Relaxed structures: amorphous Al33Ti30Hf24Y13 oxide

A learned potential made each cell by melting and quenching, and DFT then relaxed it at 0 K.

A cell of the glass, with its volume free (Al12Hf9O64Ti11Y4), relaxed in r2SCAN+rVV10:
100
Lattice="10.4748 0 0 0 10.4748 0 0 0 10.4748" pbc="T T T"
O 9.13 6.7 0.004
O 6.933 4.256 0.254
O 7.684 9.34 0.333
O 7.856 1.826 0.387
Ti 5.612 5.412 0.817
O 1.329 5.484 0.803
Y 9.364 0.224 0.894
Al 8.042 7.735 0.881
O 2.268 3.089 1.042
Al 8.378 3.36 1.127
O 3.276 9.131 1.125
O 3.87 6.614 1.201
Al 0.161 6.855 1.163
Ti 4.815 8.325 1.232
O 6.535 6.963 1.445
O 3.538 1.17 1.835
O 0.924 0.049 1.912
O 9.427 8.157 1.919
O 9.958 2.749 2.053
O 5.037 4.39 2.201
Al 1.962 9.17 2.28
O 5.706 9.758 2.288
Y 2.825 5.031 2.447
Hf 1.539 1.875 2.545
O 1.404 7.475 2.511
O 9.841 5.846 2.702
Al 4.93 0.83 2.808
O 7.906 3.972 2.767
O 8.345 10.27 3.218
Ti 9.758 4.151 3.35
O 5.952 2.116 3.438
O 1.174 3.852 3.488
Al 6.336 3.883 3.643
Al 9.592 7.472 3.609
Ti 6.819 9.024 3.794
O 2.674 9.307 3.904
O 5.119 8.072 4.16
O 0.062 8.913 4.234
O 0.236 1.378 4.259
O 2.666 2.17 4.29
O 3.069 6.089 4.321
O 7.963 7.654 4.308
O 4.542 0.435 4.494
O 5.756 5.373 4.466
Ti 9.527 0.011 4.58
Hf 1.749 7.624 4.661
O 0.055 6.57 5.11
Al 4.087 9.238 5.085
Ti 1.179 2.893 5.31
O 6.999 3.337 5.33
O 9.869 3.777 5.258
Ti 4.699 6.461 5.3
O 6.674 9.861 5.315
Hf 6.206 1.481 5.502
O 8.362 1.23 5.633
Al 3.352 1.231 5.719
O 3.115 7.953 6.063
O 1.639 4.392 6.289
O 9.213 9.474 6.308
O 4.554 2.355 6.374
O 1.792 1.606 6.558
O 8.55 5.401 6.632
Ti 10.429 5.452 6.639
Y 7.851 7.679 6.648
O 3.803 10.197 6.609
Hf 8.453 3.158 6.719
O 5.655 7.67 6.658
O 4.542 5.574 7.004
Ti 8.511 0.197 7.447
O 7.007 1.567 7.588
O 9.718 1.686 7.629
O 1.207 9.262 7.603
Y 3.493 3.842 7.715
Al 2.949 9.13 7.737
O 9.945 6.957 7.91
O 10.172 4.232 8.085
O 7.269 9.467 8.115
O 7.447 3.866 8.319
Ti 5.205 6.829 8.275
Hf 0.941 0.836 8.436
O 7.026 6.643 8.619
O 3.346 7.639 8.643
Al 0.186 8.372 8.742
O 2.186 2.488 8.934
O 2.082 5.147 8.967
Hf 8.632 5.405 8.982
O 9.799 9.927 9.095
O 2.803 10.473 9.098
Hf 6.54 2.457 9.446
O 4.633 2.98 9.51
Al 6.437 9.672 9.638
O 4.628 5.587 9.655
O 5.491 0.658 9.937
O 5.327 8.354 9.948
Ti 2.639 6.52 9.98
Hf 0.897 3.704 10.085
Hf 3.536 1.454 10.25
O 0.315 1.639 10.215
O 1.073 7.738 10.173
O 9.445 4.181 10.459

A cell of the glass, with its volume free (Al11Hf8O62Ti11Y5), relaxed in r2SCAN+rVV10:
97
Lattice="10.3622 0 0 0 10.3622 0 0 0 10.3622" pbc="T T T"
Y 8.332 0.904 0.153
Hf 2.842 7.921 0.207
O 6.594 9.657 0.211
Hf 2.9 1.014 0.41
O 2.866 5.865 0.478
Y 6.917 7.245 0.584
O 7.607 5.025 0.674
O 10.174 5.219 0.957
O 1.835 9.6 1.179
O 6.937 2.205 1.295
Hf 0.513 3.348 1.376
Hf 6.004 3.969 1.426
Ti 0.008 9.006 1.396
Al 5.152 9.67 1.418
O 4.004 3.455 1.52
O 1.133 7.406 1.559
O 1.547 1.639 2.006
O 8.937 7.672 1.99
O 4.228 0.675 2.1
O 3.877 8.244 2.1
O 9.102 10.283 2.121
O 9.369 2.351 2.175
O 5.69 5.92 2.165
O 6.213 8.472 2.395
Ti 9.984 6.227 2.519
Al 7.634 2.186 3.021
O 1.412 4.139 3.06
Ti 5.079 7.139 3.317
Hf 2.186 8.15 3.287
Y 3.217 2.323 3.379
O 6.556 3.605 3.392
O 8.682 5.371 3.376
O 0.505 9.32 3.54
O 6.752 0.686 3.637
Hf 10.358 1.024 3.583
Y 7.967 9.034 3.626
O 3.41 6.534 3.921
O 0.88 6.687 3.93
Al 7.196 5.016 4.231
O 8.818 2.23 4.402
Ti 1.957 5.177 4.536
O 1.525 1.455 4.74
O 6.244 6.425 4.727
O 3.454 3.949 4.884
O 5.51 8.734 4.922
Ti 5.548 0.239 4.963
O 4.002 1.167 5.117
O 9.007 7.831 5.057
O 2.403 8.806 5.17
O 9.307 10.356 5.169
O 0.19 4.656 5.422
Al 9.305 3.48 5.476
Ti 0.059 8.721 5.572
O 7.714 4.213 5.705
Al 2.492 0.855 6.203
Al 5.806 7.456 6.239
O 6.582 0.487 6.373
O 2.195 5.349 6.404
O 0.842 7.435 6.721
Ti 3.381 3.874 6.752
O 9.608 2.455 6.859
Al 0.349 5.7 6.919
O 1.16 10.119 6.892
Hf 8.544 0.704 6.959
Ti 2.602 8.527 7.013
O 8.866 6.16 7.063
O 4.155 7.465 7.104
O 2.274 2.468 7.16
O 5.137 3.208 7.159
Al 7.508 5.037 7.199
O 3.641 10.087 7.208
O 6.027 5.918 7.295
O 6.805 8.352 7.465
O 9.363 9.119 7.487
Al 8.412 7.681 7.855
O 0.199 4.656 8.381
O 3.492 4.939 8.401
Al 4.681 6.251 8.371
Hf 0.536 2.553 8.513
O 7.074 1.303 8.624
O 7.642 4.024 8.6
Al 0.502 9.808 8.626
Y 5.471 9.968 8.569
O 9.636 0.888 8.653
Ti 5.857 2.79 8.724
O 1.879 8.435 8.865
O 1.558 0.799 9.311
O 8.46 6.833 9.433
O 4.518 1.757 9.478
Ti 8.916 4.91 9.752
O 4.876 7.274 9.78
O 5.348 4.29 9.855
O 9.618 3.005 10.083
O 9.861 9.304 10.11
O 1.939 3.127 10.178
Ti 3.393 4.33 10.252
O 4.011 9.663 10.28

A cell of the glass, with its volume free (Al13Hf9O65Ti10Y5), relaxed in r2SCAN+rVV10:
102
Lattice="10.5546 0 0 0 10.5546 0 0 0 10.5546" pbc="T T T"
O 6.938 3.953 0.036
Y 6.21 2.004 0.271
Al 7.023 9.53 0.3
O 1.316 4.121 0.628
Al 8.117 5.229 0.749
Ti 3.99 10.418 0.826
O 3.664 5.934 0.944
O 9.331 6.66 0.917
O 6.493 6.132 0.969
O 9.554 2.348 1.069
O 1.427 7.164 1.221
O 8.604 9.49 1.195
O 3.428 8.694 1.404
O 6.008 9.262 1.711
O 4.743 1.181 1.767
Ti 1.832 5.339 1.782
Y 5.254 7.298 2.317
O 7.207 1.727 2.395
O 8.339 4.424 2.37
Al 9.61 6.82 2.648
O 2.17 10.511 2.612
Hf 9.129 2.487 2.893
O 0.242 5.523 2.901
Ti 2.005 8.578 2.866
Al 5.505 1.925 3.224
O 0.091 8.232 3.231
O 5.713 3.701 3.291
O 2.541 4.662 3.334
Y 7.379 10.165 3.27
O 3.247 7.274 3.405
O 0.711 2.546 3.489
O 7.939 6.76 3.505
Ti 2.141 1.427 3.714
O 3.761 2.266 3.826
O 9.304 0.721 3.901
Hf 7.261 4.845 4.026
O 5.409 5.962 4.324
O 5.718 8.511 4.373
O 5.952 0.841 4.512
Hf 4.069 4.244 4.507
O 8.379 8.912 4.747
O 2.298 8.962 4.701
O 8.83 3.612 4.824
Y 0.711 4.504 4.761
Al 10.072 8.392 4.905
Ti 7.127 7.647 5.267
Hf 3.933 7.794 5.307
O 10.12 6.696 5.358
O 2.199 0.829 5.476
Al 9.778 0.63 5.575
O 2.472 3.468 5.791
O 3.491 5.837 5.917
O 7.393 5.828 5.882
O 0.091 9.69 5.921
O 5.461 3.681 5.997
O 0.094 2.158 6.207
O 8.283 1.228 6.397
Y 5.469 1.396 6.535
Ti 2.068 9.693 6.513
Al 9.06 2.839 6.602
O 3.994 9.659 6.695
O 5.463 7.521 6.815
Ti 1.969 2.164 6.948
O 8.144 7.853 6.925
Hf 5.451 5.446 6.968
O 2.301 7.784 6.966
O 0.729 5.272 7.086
Hf 9.305 6.128 7.097
O 8.581 4.309 7.347
Ti 2.279 6.043 7.638
O 6.456 10.336 7.69
O 3.687 1.903 7.75
O 1.564 0.238 7.86
Ti 7.923 0.845 8.334
O 3.876 5.192 8.326
Hf 5.05 8.984 8.449
O 9.17 2.335 8.539
O 6.673 2.358 8.45
Al 8.391 8.418 8.522
O 6.553 5.266 8.583
O 1.621 2.942 8.702
O 9.158 9.963 8.677
O 9.605 7.164 8.843
Al 7.77 3.84 8.908
Al 3.198 2.445 9.388
O 1.651 6.653 9.361
O 3.064 9.177 9.436
O 6.936 8.44 9.465
O 4.621 7.272 9.608
Al 1.582 10.361 9.602
O 9.164 4.552 9.92
Hf 10.531 2.987 10.052
O 5.307 10.372 10.083
O 7.756 0.59 10.23
O 0.304 0.935 10.161
Hf 5.177 5.21 10.189
O 4.399 3.317 10.275
Al 0.097 7.283 10.341
O 0.474 9.057 10.308
O 2.851 0.963 10.364
Ti 2.961 7.536 10.432
Al 9.611 10.289 10.504

A cell of the glass, with its volume free (Al11Hf9O64Ti11Y5), relaxed in r2SCAN+rVV10:
100
Lattice="10.6533 0 0 0 10.6533 0 0 0 10.6533" pbc="T T T"
Ti 1.175 2.435 0.002
O 2.994 2.359 0.052
Ti 8.166 2.479 0.059
O 4.973 4.124 0.136
O 0.878 4.367 0.191
O 8.787 0.585 0.309
Al 10.246 10.322 0.439
O 4.215 8.129 0.751
O 7.109 9.366 1.037
O 6.562 1.428 1.094
O 2.943 5.581 1.117
O 1.572 8.912 1.232
O 6.279 5.971 1.464
O 8.673 7.221 1.484
O 0.944 2.52 1.856
Hf 2.673 7.407 1.89
Ti 0.375 4.53 1.958
Hf 5.839 8.002 2.042
Ti 10.274 8.011 1.987
Hf 4.616 4.932 2.084
O 0.694 6.512 2.102
O 9.327 4.308 2.176
O 10.364 9.941 2.184
Al 6.601 0.286 2.485
O 3.003 0.564 2.652
Al 1.559 10.103 2.661
O 5.277 9.781 2.794
O 4.317 6.824 3.007
O 3.714 3.476 3.151
Y 7.874 5.676 3.16
O 6.047 4.437 3.507
O 5.673 1.394 3.568
Hf 2.106 2.29 3.638
O 2.222 8.603 3.565
O 7.872 0.032 3.747
O 7.099 7.84 3.654
O 0.932 4.18 3.775
Al 4.301 0.234 3.889
O 9.772 7.971 3.947
O 1.033 0.532 4.002
Al 8.309 9.028 4.376
Ti 5.305 3.029 4.456
Al 7.977 1.362 4.984
O 3.692 1.649 4.992
O 9.576 2.119 4.953
O 8.945 5.063 5.016
Ti 10.296 3.825 5.078
O 6.978 2.775 5.22
O 4.306 9.525 5.166
Ti 2.817 8.334 5.285
Al 0.05 8.15 5.535
O 1.298 2.56 5.592
O 1.364 6.864 5.613
O 9.702 9.849 5.592
Hf 0.581 0.612 5.923
O 4.028 7.15 6.035
Ti 5.725 8.312 6.036
O 7.506 8.922 6.002
O 1.435 9.301 5.967
O 4.9 3.817 6.177
O 6.433 6.526 6.261
O 7.523 0.805 6.63
O 0.092 4.542 6.819
Y 3.037 2.574 7.006
Al 1.388 5.745 6.965
O 9.79 7.531 6.969
Y 8.325 5.774 7.147
Hf 4.808 5.65 7.198
O 2.859 4.854 7.321
O 1.981 0.698 7.433
Hf 8.643 10.043 7.39
O 9.951 1.218 7.521
Y 6.616 2.742 7.454
O 8.603 3.656 7.714
O 5.459 8.793 7.67
Ti 10.219 2.925 8.153
O 10.615 9.526 8.285
O 6.337 4.946 8.41
O 4.646 2.372 8.485
O 1.156 6.479 8.603
O 1.413 3.085 8.721
Ti 10.485 7.697 8.777
Al 1.498 10.345 8.765
O 4.146 6.521 8.955
O 2.679 9.129 9.052
O 8.937 6.764 9.194
O 7.836 9.479 9.174
O 7.082 1.706 9.405
Hf 4.459 8.56 9.438
Y 2.727 4.886 9.704
O 9.865 2.672 9.944
O 5.249 10.526 10.023
O 6.494 7.177 10.053
Al 6.324 5.296 10.243
O 0.904 0.525 10.254
Al 7.092 0.017 10.376
Hf 4.894 1.901 10.351
Ti 8.07 7.949 10.428
O 10.039 8.593 10.592
O 7.625 4.138 10.65

A cell of the glass, with its volume free (Al12Hf8O62Ti11Y4), relaxed in r2SCAN+rVV10:
97
Lattice="10.3546 0 0 0 10.3546 0 0 0 10.3546" pbc="T T T"
Al 3.046 0.722 0.225
O 1.29 0.418 0.3
Hf 6.874 3.421 0.309
O 1.768 5.201 0.437
O 3.864 6.795 0.424
Al 2.339 3.51 0.647
O 5.566 4.869 0.977
O 1.911 8.269 1.036
O 3.381 2.213 1.188
O 9.315 6.963 1.224
Y 7.403 8.347 1.207
O 9.238 9.957 1.336
O 8.438 4.145 1.406
Hf 10.284 5.091 1.502
O 3.803 10.074 1.475
Ti 3.887 8.253 1.649
Al 7.947 0.994 1.684
O 0.909 3.255 1.742
Ti 0.617 9.569 1.72
O 6.639 2.47 2.149
O 5.597 7.449 2.221
O 6.727 10.208 2.3
Al 5.567 5.717 2.526
Y 4.828 1.309 2.685
O 8.941 1.937 2.808
O 1.022 6.266 2.78
O 1.157 0.638 2.901
Al 0.327 2.187 2.986
Al 7.988 3.635 3.141
O 7.98 8.105 3.31
O 3.336 7.992 3.412
O 6.773 4.941 3.505
O 0.397 8.739 3.475
O 9.458 4.823 3.649
O 4.307 5.24 3.646
Hf 9.622 7.082 3.863
Al 6.733 9.288 3.918
Hf 2.501 6.082 4.119
O 4.978 10.055 4.19
O 2.01 4.01 4.341
O 4.536 2.515 4.593
O 10.264 2.465 4.719
Ti 1.032 10.143 4.72
O 7.428 0.254 4.934
O 7.52 3.01 4.899
Al 4.273 8.577 4.996
Hf 5.583 4.2 5.061
O 6.057 8.091 5.147
O 2.237 1.134 5.338
Ti 8.7 1.494 5.346
Ti 0.335 4.303 5.31
O 0.78 6.127 5.316
Al 2.895 2.918 5.603
O 3.516 7.086 5.647
O 9.881 0.031 5.679
O 8.962 7.612 5.679
O 1.775 9.068 5.939
Y 5.63 0.974 6.124
O 3.873 4.511 6.304
O 6.885 5.334 6.312
O 1.47 3.444 6.642
Hf 7.16 7.243 6.602
O 4.219 9.591 6.594
O 5.905 3.087 6.931
O 9.529 4.334 6.876
Ti 2.707 0.259 7.064
O 3.667 1.942 7.059
O 8.157 1.786 7.158
Ti 7.729 3.76 7.176
Y 10.235 8.671 7.339
Hf 3.7 6.313 7.444
O 5.492 7.441 7.834
O 1.181 0.124 7.975
O 6.365 10.281 8.033
O 8.423 7.548 8.133
Ti 4.36 3.287 8.318
O 1.939 5.793 8.256
Hf 0.768 4.027 8.413
O 3.122 7.956 8.643
Al 7.781 0.765 8.668
Ti 4.908 9.162 8.662
O 4.767 5.116 8.761
O 9.191 10.129 8.803
O 7.577 4.055 8.865
O 3.63 0.199 8.993
O 10.307 2.451 9.215
O 2.601 3.242 9.232
Al 0.221 0.764 9.289
O 0.34 7.67 9.336
O 5.302 2.564 9.566
O 9.826 5.134 9.689
Ti 9.018 6.706 9.677
Ti 2.043 7.023 9.864
Al 5.41 6.161 10.064
O 7.126 6.615 10.153
O 7.665 1.464 10.309
O 5.486 8.806 10.273

A cell of the glass, with its volume free (Al12Hf9O64Ti11Y4), relaxed in r2SCAN+rVV10:
100
Lattice="10.762 0 0 0 10.762 0 0 0 10.762" pbc="T T T"
Ti 7.615 1.207 0.18
O 2.485 8.631 0.61
O 5.623 0.603 0.692
O 0.429 2.352 0.657
Al 6.098 4.413 0.72
O 6.723 6.163 0.838
Hf 0.186 4.451 0.865
Al 3.762 7.474 1.096
O 8.519 8.014 1.138
O 5.13 8.578 1.347
Al 3.123 3.417 1.403
O 2.015 4.721 1.405
O 0.844 0.109 1.465
O 8.364 0.91 1.774
O 4.791 3.745 1.812
O 9.413 5.498 1.817
Ti 6.825 7.796 1.786
Al 2.078 9.705 1.917
O 7.23 3.939 2.042
Al 5.302 10.315 2.144
Ti 0.68 1.69 2.533
O 2.513 2.138 2.564
O 3.53 6.686 2.631
O 3.535 10.456 2.597
O 6.827 9.564 2.711
O 10.463 3.339 2.761
Ti 8.774 4.027 3.052
Al 8.234 10.49 3.131
Y 9.648 7.3 3.16
O 5.442 1.02 3.254
O 1.627 8.791 3.341
Hf 5.924 2.982 3.429
O 7.36 6.957 3.353
O 9.603 9.394 3.473
Al 3.643 1.178 3.776
O 0.676 6.333 3.792
Ti 2.399 6.968 3.99
O 0.175 0.935 4.127
O 7.859 2.711 4.061
O 8.968 5.142 4.463
O 4.269 2.661 4.569
O 8.382 0.202 4.825
O 6.031 4.556 4.785
Ti 7.033 6.069 4.912
Al 2.065 9.602 4.877
Al 10.056 10.336 4.982
O 2.546 0.513 5.092
O 3.242 8.372 5.222
O 1.725 3.274 5.31
O 2.526 5.848 5.421
O 5.649 7.133 5.447
Y 0.36 4.933 5.552
O 0.527 9.131 5.69
Y 8.533 2.028 5.961
Y 3.763 4.174 5.968
O 8.265 6.86 6.079
O 4.938 10.269 6.22
Ti 4.736 8.346 6.343
Hf 1.402 1.761 6.496
O 10.388 2.941 6.626
O 10.311 0.333 6.793
O 7.546 0.64 7.343
O 2.926 2.676 7.525
O 5.179 4.899 7.525
O 6.499 8.808 7.507
Ti 7.947 7.687 7.616
Ti 0.614 9.238 7.62
Ti 5.886 10.616 7.648
O 8.019 3.509 7.691
O 10.638 5.357 7.701
O 2.183 10.024 7.684
O 4.078 7.574 7.852
O 9.37 8.775 7.928
O 5.393 1.754 8.36
O 1.357 7.764 8.543
Hf 9.916 3.518 8.619
Hf 6.262 3.589 8.591
O 2.668 5.204 8.587
Hf 8.989 10.729 8.592
O 0.902 2.009 8.74
Al 4.304 5.919 8.835
Al 2.299 3.437 9.017
Al 0.982 5.996 8.972
O 7.751 6.555 8.966
O 4.683 10.082 9.056
Hf 3.049 8.814 9.323
O 0.087 10.243 9.391
O 9.112 1.691 9.657
O 0.831 4.222 9.695
O 5.294 4.823 9.938
O 7.563 10.435 9.94
Hf 4.407 1.119 10.022
O 2.606 0.168 10.19
O 3.878 7.052 10.173
Ti 0.902 0.869 10.295
O 9.053 4.362 10.266
O 3.22 2.781 10.449
O 6.629 2.828 10.51
O 0.001 6.406 10.486
Hf 8.732 6.327 10.69
